Relaxed structures: Fm-3m TbAs(100) on Fm-3m BaO(100)

8 cells of TbAs(100) on 9 of BaO(100), with [010] along [011]; the film is strained by +0.5% and +0.5% in the plane and +0.1% along its normal. The learned potential PET-MAD placed the film on the substrate, for up to three pairs of terminations. DFT then relaxed up to 6 Å on each side of the interface, with the rest of the substrate held and the rest of the film rigid, and the same atoms of each slab alone.

The interface (32 As, 63 Ba, 63 O and 32 Tb atoms), relaxed in r2SCAN+rVV10:
190
Lattice="11.702 0 0 0 11.702 0 0 0 43.2" pbc="T T F"
Ba -0.001 3.9 7.186
Ba 3.9 3.9 7.186
Ba 7.801 3.9 7.186
Ba -0.001 7.8 7.186
Ba 3.9 7.8 7.186
Ba 7.801 7.8 7.186
Ba -0.001 11.701 7.186
Ba 3.9 11.701 7.186
Ba 7.801 11.701 7.186
O 1.946 1.942 7.325
O 5.846 1.942 7.325
O 9.747 1.942 7.325
O 1.946 5.843 7.325
O 5.846 5.843 7.325
O 9.747 5.843 7.325
O 1.946 9.743 7.325
O 5.846 9.743 7.325
O 9.747 9.743 7.325
O 3.893 0.004 9.858
O 7.794 0.004 9.858
O 11.695 0.004 9.858
Ba 1.953 1.954 9.916
Ba 5.854 1.954 9.916
Ba 9.755 1.954 9.916
O 3.893 3.905 9.858
O 7.794 3.905 9.858
O 11.695 3.905 9.858
Ba 1.953 5.855 9.916
Ba 5.854 5.855 9.916
Ba 9.755 5.855 9.916
O 3.893 7.806 9.858
O 7.794 7.806 9.858
O 11.695 7.806 9.858
Ba 1.953 9.755 9.916
Ba 5.854 9.755 9.916
Ba 9.755 9.755 9.916
Ba 0 0 12.696
Ba 3.901 0 12.696
Ba 7.801 0 12.696
O 1.95 1.95 12.696
O 5.851 1.95 12.696
O 9.752 1.95 12.696
Ba 0 3.901 12.696
Ba 3.901 3.901 12.696
Ba 7.801 3.901 12.696
O 1.95 5.851 12.696
O 5.851 5.851 12.696
O 9.752 5.851 12.696
Ba 0 7.801 12.696
Ba 3.901 7.801 12.696
Ba 7.801 7.801 12.696
O 1.95 9.752 12.696
O 5.851 9.752 12.696
O 9.752 9.752 12.696
O 0 0 15.454
O 3.901 0 15.454
O 7.801 0 15.454
Ba 1.95 1.95 15.454
Ba 5.851 1.95 15.454
Ba 9.752 1.95 15.454
O 0 3.901 15.454
O 3.901 3.901 15.454
O 7.801 3.901 15.454
Ba 1.95 5.851 15.454
Ba 5.851 5.851 15.454
Ba 9.752 5.851 15.454
O 0 7.801 15.454
O 3.901 7.801 15.454
O 7.801 7.801 15.454
Ba 1.95 9.752 15.454
Ba 5.851 9.752 15.454
Ba 9.752 9.752 15.454
Ba 0 0 18.213
Ba 3.901 0 18.213
Ba 7.801 0 18.213
O 1.95 1.95 18.213
O 5.851 1.95 18.213
O 9.752 1.95 18.213
Ba 0 3.901 18.213
Ba 3.901 3.901 18.213
Ba 7.801 3.901 18.213
O 1.95 5.851 18.213
O 5.851 5.851 18.213
O 9.752 5.851 18.213
Ba 0 7.801 18.213
Ba 3.901 7.801 18.213
Ba 7.801 7.801 18.213
O 1.95 9.752 18.213
O 5.851 9.752 18.213
O 9.752 9.752 18.213
Ba 1.934 1.937 20.91
O 7.775 3.932 20.944
O 3.941 7.769 20.947
Ba 9.767 9.766 20.911
O 0 0.001 20.987
Ba 5.872 1.943 21.023
Ba 9.723 1.976 20.965
Ba 5.859 5.846 20.991
Ba 9.765 5.829 21.021
Ba 1.957 5.873 21.024
Ba 1.976 9.726 20.964
Ba 5.832 9.75 21.024
O 3.851 0.096 21.069
O 0.1 3.858 21.07
O 11.611 7.855 21.072
O 7.851 11.605 21.074
O 3.847 3.84 21.232
O 7.862 7.855 21.23
O 9.757 1.987 23.422
O 1.995 9.733 23.422
O 5.861 5.846 23.549
O 5.952 1.936 23.556
O 9.776 5.779 23.558
O 1.93 5.954 23.558
O 5.771 9.794 23.56
Ba 11.694 0.027 23.739
Ba 7.763 0.011 23.827
Ba 7.86 3.844 23.823
Ba 11.684 3.937 23.824
Ba 4.012 3.988 23.815
Ba 7.721 7.682 23.813
Ba 0.04 7.795 23.822
Ba 3.868 7.844 23.82
Ba 3.908 11.667 23.82
O 1.737 1.741 24.663
O 9.991 9.993 24.668
Tb 1.566 1.564 26.772
Tb 10.174 10.171 26.775
As 10.215 1.525 27.036
As 1.528 10.212 27.034
As 4.467 1.498 27.187
As 1.501 4.464 27.19
As 10.243 7.272 27.191
As 7.276 10.24 27.194
As 7.323 4.418 27.262
As 4.422 7.32 27.262
Tb 7.332 1.489 27.442
Tb 10.251 4.409 27.442
Tb 1.493 7.328 27.44
Tb 4.413 10.248 27.439
Tb 4.426 4.422 27.497
Tb 7.32 7.316 27.5
Tb 10.311 1.43 30.08
As 1.483 1.479 30.132
Tb 1.434 10.307 30.079
As 10.262 10.258 30.132
Tb 4.364 1.468 30.151
As 7.343 1.477 30.21
Tb 1.472 4.36 30.152
As 4.408 4.404 30.233
Tb 7.351 4.39 30.202
As 10.264 4.398 30.21
As 1.481 7.339 30.209
Tb 4.394 7.347 30.202
As 7.337 7.333 30.235
Tb 10.273 7.377 30.152
As 4.402 10.26 30.209
Tb 7.38 10.269 30.153
Tb 1.485 1.48 33.091
As 4.409 1.481 33.061
Tb 7.336 1.48 33.091
As 10.26 1.481 33.061
As 1.484 4.406 33.061
Tb 4.411 4.405 33.091
As 7.335 4.406 33.061
Tb 10.262 4.405 33.091
Tb 1.485 7.331 33.091
As 4.409 7.332 33.061
Tb 7.336 7.331 33.091
As 10.26 7.332 33.061
As 1.484 10.257 33.061
Tb 4.411 10.256 33.091
As 7.335 10.257 33.061
Tb 10.262 10.256 33.091
Tb 4.407 1.481 35.878
Tb 10.258 1.481 35.878
Tb 1.482 4.407 35.878
Tb 7.333 4.407 35.878
Tb 4.407 7.332 35.878
Tb 10.258 7.332 35.878
Tb 1.482 10.258 35.878
Tb 7.333 10.258 35.878
As 1.484 1.482 36.019
As 7.335 1.482 36.019
As 4.41 4.407 36.019
As 10.261 4.407 36.019
As 1.484 7.333 36.019
As 7.335 7.333 36.019
As 4.41 10.258 36.019
As 10.261 10.258 36.019

The strained slab of Fm-3m TbAs(100) alone (32 As and 32 Tb atoms), relaxed in r2SCAN+rVV10:
64
Lattice="11.702 0 0 0 11.702 0 0 0 22.4" pbc="T T F"
As 4.415 1.479 6.809
As 10.266 1.479 6.809
As 1.489 4.405 6.809
As 7.34 4.405 6.809
As 4.415 7.33 6.809
As 10.266 7.33 6.809
As 1.489 10.256 6.809
As 7.34 10.256 6.809
Tb 1.487 1.479 6.954
Tb 7.338 1.479 6.954
Tb 4.412 4.404 6.954
Tb 10.264 4.404 6.954
Tb 1.487 7.33 6.954
Tb 7.338 7.33 6.954
Tb 4.412 10.255 6.954
Tb 10.264 10.255 6.954
Tb 4.415 1.477 9.735
Tb 10.266 1.477 9.735
Tb 1.49 4.402 9.735
Tb 7.341 4.402 9.735
Tb 4.415 7.328 9.735
Tb 10.266 7.328 9.735
Tb 1.49 10.253 9.735
Tb 7.341 10.253 9.735
As 1.489 1.478 9.774
As 7.34 1.478 9.774
As 4.415 4.404 9.774
As 10.266 4.404 9.774
As 1.489 7.329 9.774
As 7.34 7.329 9.774
As 4.415 10.255 9.774
As 10.266 10.255 9.774
As 4.415 1.475 12.633
As 10.266 1.475 12.633
As 1.49 4.4 12.633
As 7.341 4.4 12.633
As 4.415 7.326 12.633
As 10.266 7.326 12.633
As 1.49 10.251 12.633
As 7.341 10.251 12.633
Tb 1.491 1.474 12.663
Tb 7.342 1.474 12.663
Tb 4.417 4.399 12.663
Tb 10.268 4.399 12.663
Tb 1.491 7.325 12.663
Tb 7.342 7.325 12.663
Tb 4.417 10.25 12.663
Tb 10.268 10.25 12.663
Tb 4.413 1.476 15.45
Tb 10.264 1.476 15.45
Tb 1.487 4.401 15.45
Tb 7.338 4.401 15.45
Tb 4.413 7.327 15.45
Tb 10.264 7.327 15.45
Tb 1.487 10.252 15.45
Tb 7.338 10.252 15.45
As 1.49 1.476 15.59
As 7.341 1.476 15.59
As 4.415 4.401 15.59
As 10.267 4.401 15.59
As 1.49 7.327 15.59
As 7.341 7.327 15.59
As 4.415 10.252 15.59
As 10.267 10.252 15.59
